Relaxed structures from a DFT study of these cases:
- bulk wurtzite AlN; stress-free
- bulk rock-salt TaC; stress-free
- a shorted capacitor of wurtzite AlN (0001) between Ta-ended TaC(111) electrodes; 8 cation planes thick, rock-salt TaC strained to fit the film, abrupt single-domain model

They can include metastable forms, forms that only their symmetry keeps from distorting, and reference structures, such as a clean host or a free molecule. Many lattices were held, and may come from another functional. Learned potentials proposed many of the starting structures, and made any amorphous part.

A periodic stack of film and electrode (8 Al, 3 C, 8 N and 4 Ta atoms), relaxed in r2SCAN+rVV10 with its third lattice vector free:
23
Lattice="3.1007 0 0 -1.5503 2.6853 0 0.007 1.7967 30.1035" pbc="T T T"
Al 0.004 0 -0.002
N 1.55 2.691 1.905
Al 1.55 0.901 2.478
N 1.55 0.899 4.383
Al 1.55 2.689 4.957
N 1.549 2.689 6.861
Al 1.549 0.899 7.435
N 1.548 0.899 9.338
Al 1.548 2.689 9.912
N 1.549 2.69 11.816
Al 1.549 0.9 12.39
N 1.549 0.901 14.295
Al 1.549 2.691 14.869
N 1.55 2.691 16.774
Al -0.001 3.586 17.381
Ta 1.56 2.686 19.76
C 0.01 3.577 20.987
Ta 0.021 1.782 22.273
C 1.564 2.682 23.579
Ta 0.006 3.581 24.933
C 0.011 1.791 26.215
Ta 1.558 2.692 27.426
N 1.561 2.692 29.552
